Relaxed structures: amorphous Ta50Si37Hf13

A learned potential made each cell by melting and quenching, and DFT then relaxed it at 0 K.

A cell of the glass, with its volume free (13 Hf, 37 Si and 50 Ta atoms), relaxed in r2SCAN:
100
Lattice="11.8842 0 0 0 11.8842 0 0 0 11.8842" pbc="T T T"
Si 5.09 1.862 0.005
Ta 5.348 8.182 0.047
Si 11.074 10.133 0.097
Ta 4.992 4.534 0.549
Ta 8.281 9.703 0.526
Ta 2.752 7.264 0.751
Si 3.199 10.121 0.808
Si 2.575 2.513 0.908
Ta 5.742 10.998 0.901
Ta 0.888 0.176 1.003
Si 7.622 4.088 1.025
Ta 7.396 6.723 1.146
Hf 10.039 5.463 1.185
Si 10.24 8.123 1.16
Ta 9.765 0.508 1.282
Ta 0.084 3.355 1.847
Ta 1.016 9.033 1.781
Hf 6.949 1.672 1.93
Si 0.663 6.102 1.899
Ta 3.78 0.372 2.293
Si 4.778 6.715 2.27
Si 6.531 8.927 2.415
Si 4.519 2.695 2.501
Ta 2.937 4.685 2.515
Si 7.906 10.963 2.738
Ta 10.68 10.329 2.937
Ta 9.22 3.199 3.019
Si 11.233 1.18 3.183
Ta 6.07 4.576 3.152
Hf 3.941 9.242 3.231
Ta 8.908 8.055 3.262
Si 1.497 11.133 3.372
Si 8.326 5.631 3.534
Ta 1.873 1.911 3.598
Si 11.497 7.973 3.672
Ta 2.045 6.858 3.947
Si 1.088 4.418 4.123
Ta 10.781 5.596 4.352
Ta 6.235 7.237 4.407
Hf 8.85 0.715 4.539
Ta 5.988 0.175 4.579
Si 7.063 2.703 4.581
Si 4.206 5.442 4.709
Ta 4.438 2.635 5.109
Ta 11.302 2.867 5.132
Hf 7.903 9.671 5.206
Hf 1.389 9.266 5.251
Hf 3.224 11.623 5.307
Hf 11.573 11.858 5.576
Si 5.245 9.555 5.68
Si 8.895 4.146 5.793
Ta 8.667 6.853 5.965
Ta 10.599 8.96 5.989
Si 1.573 1.754 6.23
Ta 6.142 4.968 6.418
Si 0.834 6.727 6.427
Hf 3.566 7.45 6.369
Hf 2.479 4.341 6.604
Si 9.653 1.784 6.802
Si 4.935 0.903 7.01
Si 9.378 11.098 6.992
Ta 7.144 2.315 7.177
Ta 11.064 4.753 7.324
Ta 6.8 11.063 7.303
Ta 6.305 7.876 7.548
Ta 1.375 11.113 7.582
Si 4.855 3.17 7.916
Si 8.691 8.683 7.904
Si 1.672 8.597 8.008
Ta 4.017 10.434 7.981
Si 4.347 5.667 8.249
Ta 8.362 5.466 8.296
Ta 10.964 7.314 8.34
Ta 2.688 1.466 8.496
Ta 11.459 1.805 8.529
Si 9.243 3.216 8.926
Ta 8.565 0.708 8.994
Si 1.213 3.724 9.038
Ta 1.754 6.229 9.029
Hf 10.744 10.112 9.165
Ta 4.099 8.063 9.322
Ta 5.544 0.656 9.559
Ta 6.998 9.884 9.859
Si 0.925 0.04 9.955
Ta 6.251 6.119 9.993
Ta 10.944 4.933 10.139
Ta 3.674 3.402 10.182
Ta 6.859 3.095 10.252
Hf 8.931 7.632 10.51
Hf 1.727 9.507 10.546
Si 4.521 10.281 10.537
Si 10.573 0.458 10.697
Si 3.797 6.002 10.704
Si 8.458 5.09 10.92
Ta 0.59 2.31 11.13
Ta 3.126 0.445 11.171
Ta 0.018 7.346 11.341
Si 7.634 0.383 11.376
Ta 9.41 2.64 11.492
Ta 1.664 4.834 11.664

A cell of the glass, with its volume free (13 Hf, 37 Si and 50 Ta atoms), relaxed in r2SCAN:
100
Lattice="11.912 0 0 0 11.912 0 0 0 11.912" pbc="T T T"
Ta 3.86 0.91 0.212
Si 2.343 8.412 0.17
Hf 6.855 0.918 0.251
Ta 5.745 7.421 0.299
Si 8.798 10.795 0.309
Ta 5.582 4.114 0.492
Hf 3.075 5.912 0.535
Hf 0.666 1.701 0.552
Si 10.299 3.261 0.661
Si 10.786 7.532 0.728
Ta 8.375 8.279 0.927
Ta 1.668 10.689 1.045
Si 3.078 3.268 1.133
Ta 0.573 4.672 1.337
Hf 9.893 0.727 1.745
Si 7.334 5.885 1.715
Ta 6.503 10.404 1.716
Ta 0.921 7.459 2.08
Si 4.048 11.033 2.229
Ta 7.873 3.45 2.25
Ta 10.458 9.591 2.348
Si 2.502 0.894 2.462
Hf 3.762 8.366 2.476
Hf 4.949 1.903 2.721
Hf 9.928 6.109 2.748
Ta 5.044 5.284 2.935
Ta 6.656 8.041 2.992
Ta 10.853 2.976 3.205
Si 2.519 5.833 3.187
Ta 1.862 3.209 3.38
Si 1.041 9.657 3.355
Ta 7.486 0.838 3.469
Ta 0.446 0.25 3.655
Si 11.518 7.762 4.24
Si 9.095 8.267 4.217
Si 7.835 10.337 4.185
Ta 5.095 10.204 4.518
Ta 0.437 5.284 4.633
Hf 7.596 5.859 4.582
Si 8.674 2.732 4.716
Ta 9.974 0.41 4.808
Si 4.944 7.299 4.759
Ta 6.112 3.271 4.853
Si 9.927 4.606 4.978
Hf 2.198 7.835 5.103
Si 5.527 0.735 5.334
Hf 2.987 1.531 5.279
Si 2.127 10.622 5.303
Si 0.208 2.233 5.391
Ta 3.175 4.889 5.55
Ta 7.118 8.473 5.945
Hf 11.358 9.757 5.918
Ta 10.122 6.807 6.224
Ta 7.743 1.162 6.493
Ta 5.696 5.404 6.573
Si 4.614 8.96 6.745
Si 9.201 10.962 6.807
Ta 1.031 0.337 7.037
Ta 8.291 3.99 7.009
Ta 3.829 11.428 7.129
Si 10.907 4.432 7.318
Si 3.452 6.909 7.306
Ta 5.486 2.455 7.495
Si 7.813 6.51 7.461
Ta 1.265 3.342 7.605
Hf 10.359 1.707 7.72
Ta 0.975 6.167 7.679
Ta 6.514 10.711 7.653
Ta 1.907 9.274 7.763
Ta 8.784 8.853 8.212
Si 3.06 1.642 8.252
Si 11.366 8.243 8.291
Ta 3.883 4.586 8.472
Ta 5.769 7.646 8.778
Ta 11.297 10.916 8.824
Ta 9.905 6.185 9.037
Si 4.306 9.816 9.113
Si 8.747 11.433 9.1
Ta 7.524 1.749 9.284
Si 9.293 3.636 9.408
Si 0.487 1.451 9.472
Hf 6.924 4.84 9.469
Ta 5.046 0.284 9.695
Ta 3.02 7.553 9.793
Si 1.887 5.132 9.876
Ta 2.295 11.517 9.914
Si 5.219 2.783 10.206
Ta 11.645 3.873 10.235
Si 7.893 7.406 10.333
Si 0.853 9.432 10.439
Ta 2.555 2.797 10.546
Si 4.799 5.831 10.486
Ta 6.997 9.87 10.465
Ta 10.088 8.95 10.616
Ta 9.955 1.287 10.68
Ta 0.381 6.921 10.773
Si 7.998 3.227 11.486
Si 11.42 11.186 11.625
Ta 9.281 5.599 11.665
Ta 4.443 10.015 11.706

A cell of the glass, with its volume free (13 Hf, 37 Si and 50 Ta atoms), relaxed in r2SCAN:
100
Lattice="11.9192 0 0 0 11.9192 0 0 0 11.9192" pbc="T T T"
Hf 3.26 0.484 0.015
Ta 2.597 7.423 0.122
Si 5.929 11.641 0.219
Ta 7.015 9.266 0.311
Ta 10.416 0.513 0.585
Ta 11.305 3.59 0.565
Hf 2.149 3.834 0.602
Ta 0.906 10.49 0.615
Ta 5.717 2.307 0.774
Hf 9.942 6.582 0.756
Hf 8.51 3.47 1.046
Ta 4.158 9.811 0.994
Ta 9.614 9.687 1.292
Si 6.161 4.709 1.618
Ta 7.921 0.314 1.71
Ta 5.304 7.324 1.979
Si 11.633 8.393 2.077
Ta 0.83 1.314 2.204
Si 3.178 5.89 2.15
Si 7.934 7.686 2.307
Si 3.548 2.408 2.406
Ta 2.171 8.564 2.625
Si 2.508 11.19 2.587
Si 10.216 4.683 2.686
Ta 0.559 6.042 2.673
Hf 5.082 0.258 2.806
Si 7.118 2.389 3.042
Ta 6.868 9.918 3.027
Si 0.254 3.519 3.328
Ta 11.828 10.733 3.267
Hf 9.819 2.064 3.378
Ta 7.831 5.25 3.516
Si 9.268 10.942 3.499
Si 10.01 6.91 3.619
Si 4.426 9.31 3.655
Si 5.173 5.354 4.029
Ta 2.69 4.234 4.167
Ta 2.442 1.181 4.474
Ta 5.187 2.792 4.647
Ta 3.251 7.088 4.557
Ta 6.403 7.624 4.695
Ta 7.583 0.467 4.837
Si 11.768 0.955 4.783
Ta 11.699 8.384 5.009
Ta 2.334 10.13 5.201
Si 1.001 6.094 5.255
Si 7.969 3.183 5.378
Ta 5.38 10.923 5.438
Hf 10.583 4.72 5.473
Si 7.86 9.691 5.53
Si 0.923 3.099 5.767
Ta 10.403 10.918 5.829
Ta 9.044 7.307 6.026
Ta 6.983 5.423 6.412
Si 3.313 0.22 6.545
Ta 9.67 1.595 6.583
Ta 4.32 5.711 6.575
Ta 3.303 2.778 6.696
Ta 1.994 7.872 6.891
Ta 5.007 8.702 7.003
Ta 0.774 0.758 7.249
Ta 6.223 2.05 7.203
Si 0.417 9.984 7.299
Si 11.317 6.814 7.416
Ta 1.649 5.134 7.57
Ta 7.727 11.231 7.639
Si 11.512 3.152 7.731
Si 5.2 11.425 7.895
Hf 8.89 3.918 8.01
Ta 2.826 10.213 8.183
Hf 9.902 9.208 8.294
Si 10.267 11.832 8.465
Ta 4.279 4.153 8.788
Ta 3.361 1.016 8.926
Si 8.257 1.517 8.853
Si 6.153 5.984 8.955
Hf 8.929 6.512 8.968
Hf 3.725 7.365 9.135
Ta 6.996 8.509 9.305
Ta 1.504 2.878 9.582
Ta 11.52 4.966 9.573
Hf 0.618 7.989 9.677
Ta 0.732 11.51 9.803
Ta 5.945 1.011 9.888
Ta 10.537 2.059 9.998
Si 2.176 5.483 10.143
Ta 5.102 10.257 10.11
Ta 6.902 3.645 10.25
Ta 8.449 11.057 10.484
Si 9.307 4.582 10.746
Si 2.601 9.733 10.694
Si 4.119 2.699 10.78
Si 9.088 8.431 10.847
Si 10.838 10.059 10.938
Si 5.141 7.887 11.317
Si 8.083 1.516 11.351
Hf 4.638 5.283 11.492
Si 0.738 1.466 11.599
Ta 7.315 6.376 11.662
Si 0.462 6.003 11.851

A cell of the glass, with its volume free (13 Hf, 37 Si and 50 Ta atoms), relaxed in r2SCAN:
100
Lattice="11.9125 0 0 0 11.9125 0 0 0 11.9125" pbc="T T T"
Ta 4.753 1.197 0.374
Ta 7.82 2.667 0.399
Hf 0.887 7.833 0.401
Si 7.546 5.62 0.453
Ta 6.328 8.285 0.58
Si 5.259 10.631 0.883
Si 0.348 2.923 0.994
Hf 10.388 0.788 1.111
Hf 10.015 4.66 1.118
Si 2.602 5.854 1.229
Ta 1.464 0.608 1.529
Si 5.581 3.32 1.501
Ta 5.176 5.812 1.479
Si 8.529 10.027 1.488
Ta 3.728 8.337 1.807
Ta 2.899 3.338 1.963
Si 10.75 7.136 1.986
Si 1.69 9.844 2.14
Ta 11.002 9.857 2.091
Ta 7.053 0.531 2.288
Ta 8.147 7.293 2.446
Ta 0.543 5.246 2.477
Ta 3.67 11.432 2.701
Si 9.168 2.528 2.866
Ta 7.462 4.487 2.96
Si 4.819 1.745 3.128
Ta 6.369 9.734 3.174
Ta 11.79 2.604 3.526
Ta 9.559 0.059 3.828
Ta 2.849 6.364 3.844
Ta 5.602 7.055 3.837
Ta 4.739 4.255 3.947
Si 9.091 9.307 3.909
Ta 0.642 11.386 3.992
Hf 9.884 5.682 4.142
Hf 0.375 8.107 4.08
Si 1.938 4.011 4.308
Ta 3.273 9.116 4.53
Ta 2.64 1.698 4.571
Ta 7.172 1.922 4.579
Ta 5.164 11.828 5.05
Si 11.226 1.071 5.625
Ta 9.494 3.083 5.555
Ta 0.37 5.49 5.555
Ta 7.887 7.621 5.572
Si 5.578 9.071 5.604
Ta 7.633 10.692 5.586
Si 2.738 11.385 5.571
Ta 6.813 4.678 5.743
Si 4.947 2.692 5.882
Si 1.156 9.77 6.186
Hf 10.449 10.165 6.248
Si 8.949 0.711 6.338
Si 10.76 7.451 6.341
Ta 3.106 4.578 6.567
Ta 2.123 7.413 6.612
Ta 0.717 2.988 6.671
Ta 4.958 6.743 6.712
Ta 1.014 0.262 7.389
Ta 3.758 1.132 7.409
Ta 6.743 1.581 7.363
Si 5.867 11.165 7.372
Ta 10.066 5.157 7.469
Hf 3.621 9.862 7.562
Si 8.042 3.684 7.75
Si 7.436 6.161 7.81
Ta 6.674 8.796 7.919
Ta 9.94 2.039 8.334
Ta 5.5 4.095 8.324
Hf 9.347 7.94 8.61
Ta 8.196 11.266 8.626
Hf 0.736 6.153 8.673
Si 10.727 11.384 8.693
Ta 2.414 3.048 9.021
Si 11.808 3.649 9.033
Si 3.455 5.586 9.01
Si 2.562 8.067 9.202
Ta 0.723 9.813 9.156
Si 2.666 11.879 9.432
Si 4.786 1.977 9.693
Si 7.453 1.854 9.845
Si 4.854 8.679 9.757
Hf 5.396 11.302 9.889
Ta 8.348 4.522 10.113
Hf 6.263 6.547 10.132
Si 11.28 8.013 10.25
Si 10.615 5.706 10.344
Si 7.614 9.256 10.328
Hf 0.309 1.082 10.408
Si 9.534 0.725 10.5
Si 10.312 2.975 10.956
Ta 10.052 10.199 11.048
Ta 4.254 4.09 11.224
Ta 1.237 4.614 11.204
Ta 3.625 6.969 11.212
Hf 3.027 10.074 11.364
Si 2.417 2.2 11.558
Ta 7.505 11.697 11.669
Ta 9.186 7.578 11.767
Si 0.495 10.643 11.891

A cell of the glass, with its volume free (13 Hf, 37 Si and 50 Ta atoms), relaxed in r2SCAN:
100
Lattice="11.9067 0 0 0 11.9067 0 0 0 11.9067" pbc="T T T"
Ta 8.118 0.857 0.166
Ta 5.241 1.763 0.287
Si 10.843 5.993 0.305
Si 6.401 7.17 0.726
Ta 10.648 11.05 0.707
Hf 1.446 1.406 0.849
Ta 5.257 4.68 0.956
Si 10.243 8.497 1.012
Ta 3.679 11.344 0.992
Si 9.205 3.041 1.104
Ta 8.294 5.4 1.193
Ta 1.177 6.738 1.324
Si 3.912 6.932 1.466
Hf 1.207 9.804 1.451
Ta 11.551 3.94 1.728
Ta 5.661 9.362 1.851
Si 8.274 10.642 1.955
Ta 2.526 4.492 2.128
Ta 6.29 0.351 2.405
Ta 9.533 0.953 2.478
Ta 6.947 3.112 2.503
Ta 8.001 8.086 2.533
Ta 3.759 1.987 2.759
Ta 10.366 6.657 2.931
Si 11.786 11.748 2.902
Si 2.208 11.825 3.089
Ta 5.722 6.373 3.473
Ta 10.247 9.779 3.506
Si 0.625 8.203 3.562
Hf 3.285 8.3 3.68
Ta 0.74 2.114 3.83
Hf 9.727 3.549 3.792
Si 8.141 5.671 3.824
Si 4.813 4.008 3.934
Ta 4.499 10.933 3.999
Hf 0.678 5.466 4.222
Si 6.039 8.797 4.271
Si 7.914 1.489 4.353
Ta 7.583 10.835 4.47
Ta 10.368 0.719 5.119
Ta 5.414 1.617 5.079
Si 3.318 6.05 5.111
Si 11.092 7.474 5.283
Ta 8.49 8.081 5.306
Ta 7.178 3.697 5.43
Hf 0.617 10.627 5.379
Ta 2.886 0.688 5.468
Hf 2.554 3.529 5.49
Si 11.59 3.534 5.78
Si 6.956 6.091 6.045
Ta 9.611 5.435 6.051
Si 3.233 10.038 6.177
Si 9.639 10.377 6.18
Ta 1.607 7.964 6.282
Si 0.599 1.371 6.498
Si 9.37 2.781 6.474
Hf 4.952 7.917 6.491
Ta 7.908 0.656 6.94
Ta 4.899 4.741 6.855
Si 7.194 9.792 6.953
Ta 0.425 5.67 7.14
Ta 5.099 11.495 7.38
Si 3.776 2.162 7.499
Si 6.071 2.398 7.514
Hf 10.62 8.19 7.704
Si 2.937 6.348 7.879
Ta 2.218 11.81 8.043
Ta 7.642 7.248 8.145
Si 0.749 9.703 8.214
Hf 10.986 11.779 8.223
Ta 11.105 3.324 8.424
Hf 7.869 4.095 8.353
Si 10.031 5.738 8.58
Hf 2.224 3.936 8.844
Ta 3.146 8.905 8.769
Si 5.012 7.077 9.064
Si 8.834 9.478 9.079
Si 9.101 1.712 9.275
Ta 6.191 9.471 9.278
Hf 6.508 0.909 9.676
Si 0.872 1.586 9.75
Ta 5.053 3.713 9.758
Ta 0.316 6.327 9.903
Si 4.206 11.001 9.929
Ta 3.411 1.452 10.052
Si 9.515 11.399 10.364
Ta 6.725 5.879 10.47
Ta 11.217 9.191 10.528
Ta 9.2 7.216 10.57
Ta 1.61 10.964 10.616
Ta 9.696 4.198 10.737
Ta 3.249 6.043 10.958
Si 1.741 8.273 11.068
Ta 10.783 1.648 11.326
Ta 0.792 3.998 11.293
Ta 4.377 8.783 11.34
Si 7.13 3.416 11.394
Ta 8.029 9.604 11.526
Si 3.274 3.469 11.74
Si 5.979 11.09 11.755

A cell of the glass, with its volume free (13 Hf, 37 Si and 50 Ta atoms), relaxed in r2SCAN:
100
Lattice="11.9456 0 0 0 11.9456 0 0 0 11.9456" pbc="T T T"
Si 4.3 0.905 0.164
Ta 5.553 5.805 0.287
Si 0.571 7.307 0.485
Si 11.093 3.372 0.592
Ta 3.784 10.382 0.629
Si 10.28 10.791 0.557
Ta 8.396 4.246 0.669
Hf 6.037 2.724 0.831
Ta 10.528 5.836 0.98
Ta 0.687 9.851 0.972
Ta 8.896 1.197 1.057
Ta 6.388 8.87 1.095
Si 1.801 0.104 1.239
Si 1.026 2.233 1.636
Si 7.881 6.622 1.738
Hf 1.546 4.809 1.756
Hf 2.932 7.95 1.892
Hf 9.748 8.627 2.006
Si 4.194 4.13 2.183
Ta 5.795 11.831 2.216
Ta 3.39 1.641 2.566
Si 5.312 7.056 2.69
Si 7.979 2.887 2.863
Ta 11.043 11.796 2.895
Ta 10.613 2.787 3.005
Ta 0.131 7.141 3.049
Ta 6.572 4.952 3.116
Si 7.668 10.238 3.054
Ta 2.504 10.91 3.44
Ta 9.365 5.481 3.538
Ta 4.931 9.449 3.544
Si 0.179 9.576 3.609
Si 1.021 1.457 4.008
Si 0.272 4.656 3.959
Ta 8.071 0.634 4.148
Si 2.287 6.21 4.074
Ta 7.424 7.796 4.053
Hf 5.535 2.417 4.179
Si 4.789 11.893 4.498
Ta 3.004 3.823 4.577
Si 10.026 7.742 4.57
Ta 9.683 10.313 4.857
Si 5.284 4.869 5.296
Ta 2.197 8.46 5.273
Si 10.388 4.023 5.412
Hf 7.811 3.39 5.544
Si 4.878 7.845 5.509
Hf 10.557 1.273 5.646
Ta 6.684 10.091 5.65
Ta 0.733 11.256 5.575
Ta 2.905 1.209 5.766
Ta 11.847 6.297 5.844
Ta 0.862 3.322 6.135
Si 11.782 8.955 6.167
Ta 3.938 10.345 6.374
Ta 3.242 5.893 6.567
Hf 6.95 6.493 6.606
Ta 5.659 0.887 6.829
Ta 9.389 8.319 6.989
Ta 8.393 11.636 7.047
Ta 5.511 3.77 7.573
Si 5.728 8.75 7.641
Hf 10.113 4.998 7.815
Si 1.142 5.234 7.942
Ta 10.761 10.552 7.889
Si 3.16 8.22 8.001
Ta 1.717 10.306 8.078
Si 3.4 0.418 8.242
Si 10.119 1.169 8.204
Ta 7.849 2.262 8.24
Ta 0.638 0.86 8.449
Hf 0.289 7.645 8.427
Si 0.001 3.277 8.505
Hf 2.796 3.094 8.576
Si 8.405 6.852 8.828
Ta 7.805 9.394 9.107
Si 6.869 11.839 9.068
Ta 5.773 6.702 9.23
Ta 3.16 6.034 9.475
Hf 4.604 10.29 9.523
Ta 5.202 1.743 9.808
Ta 7.489 4.512 9.825
Si 4.926 4.292 10.108
Si 0.103 10.614 10.235
Ta 9.368 11.706 10.202
Hf 10.11 2.897 10.251
Ta 0.584 5.281 10.535
Si 9.862 5.683 10.455
Ta 2.306 0.088 10.612
Si 1.002 2.614 10.579
Ta 2.018 8.689 10.644
Ta 10.512 8.459 10.687
Si 7.7 2.044 10.831
Ta 7.949 7.205 11.303
Si 4.456 8.023 11.336
Ta 6.639 11.664 11.591
Ta 3.182 3.368 11.743
Si 8.375 9.724 11.678
Ta 11.675 0.823 11.862
Si 2.771 6.19 11.892
